Relaxed structures: Bi2Ge2O7

In Bi2Ge2O7, every O atom was replaced by S or Se. Each began in the structure of Bi2Ge2O7, and the atoms and the lattice relaxed within its symmetry.

Bi2Ge2O7 (C2/m), unstable to distortion according to a learned potential, relaxed in WC (GPAW):
{"group": "C2/m", "cell": {"a": 7.326, "b": 9.131, "c": 4.961, "beta": 99.6}, "sites": [["Bi", "4g", 0, 0.2988, 0], ["Ge", "4i", 0.2311, 0, 0.4311], ["O", "2c", 0, 0, 0.5], ["O", "4i", 0.1132, 0.5, 0.2506], ["O", "8j", 0.2402, 0.3389, 0.7547]]}

Bi2Ge2O7 (C2/m), unstable to distortion according to a learned potential, relaxed in LDA (SIESTA):
{"group": "C2/m", "cell": {"a": 7.366, "b": 8.561, "c": 4.967, "beta": 97.65}, "sites": [["Bi", "4g", 0, 0.2826, 0], ["Ge", "4i", 0.2372, 0, 0.4488], ["O", "2c", 0, 0, 0.5], ["O", "4i", 0.1169, 0.5, 0.2364], ["O", "8j", 0.2313, 0.3297, 0.738]]}

Bi2Ge2S7 (C2/m), unstable to distortion according to a learned potential, relaxed in PBEsol (VASP):
{"group": "C2/m", "cell": {"a": 9.009, "b": 10.65, "c": 5.96, "beta": 99.77}, "sites": [["Bi", "4g", 0, 0.2948, 0], ["Ge", "4i", 0.2358, 0, 0.4195], ["S", "2c", 0, 0, 0.5], ["S", "4i", 0.0968, 0.5, 0.2569], ["S", "8j", 0.2357, 0.3204, 0.7526]]}

Bi2Ge2S7 (C2/m), unstable to distortion according to a learned potential, relaxed in WC (GPAW):
{"group": "C2/m", "cell": {"a": 9.028, "b": 10.628, "c": 5.976, "beta": 99.67}, "sites": [["Bi", "4g", 0, 0.2942, 0], ["Ge", "4i", 0.2364, 0, 0.4203], ["S", "2c", 0, 0, 0.5], ["S", "4i", 0.0958, 0.5, 0.2561], ["S", "8j", 0.2349, 0.3193, 0.7523]]}

Bi2Ge2Se7 (C2/m), unstable to distortion according to a learned potential, relaxed in PBEsol (VASP):
{"group": "C2/m", "cell": {"a": 9.613, "b": 10.923, "c": 6.273, "beta": 99.77}, "sites": [["Bi", "4g", 0, 0.2919, 0], ["Ge", "4i", 0.2364, 0, 0.4188], ["Se", "2c", 0, 0, 0.5], ["Se", "4i", 0.0855, 0.5, 0.2626], ["Se", "8j", 0.233, 0.3119, 0.755]]}

Bi2Ge2Se7 (C2/m), unstable to distortion according to a learned potential, relaxed in WC (GPAW):
{"group": "C2/m", "cell": {"a": 9.658, "b": 10.822, "c": 6.284, "beta": 99.49}, "sites": [["Bi", "4g", 0, 0.29, 0], ["Ge", "4i", 0.2371, 0, 0.4211], ["Se", "2c", 0, 0, 0.5], ["Se", "4i", 0.0846, 0.5, 0.2615], ["Se", "8j", 0.2318, 0.3098, 0.7538]]}

Bi2Ge2Se7 (C2/m), unstable to distortion according to a learned potential, relaxed in LDA (SIESTA) (doubtful: it relaxed to a cell whose proportions differ from the given one's by over 8%):
{"group": "C2/m", "cell": {"a": 9.825, "b": 10.388, "c": 6.282, "beta": 98.5}, "sites": [["Bi", "4g", 0, 0.2785, 0], ["Ge", "4i", 0.2396, 0, 0.4315], ["Se", "2c", 0, 0, 0.5], ["Se", "4i", 0.0784, 0.5, 0.2604], ["Se", "8j", 0.2286, 0.3005, 0.748]]}
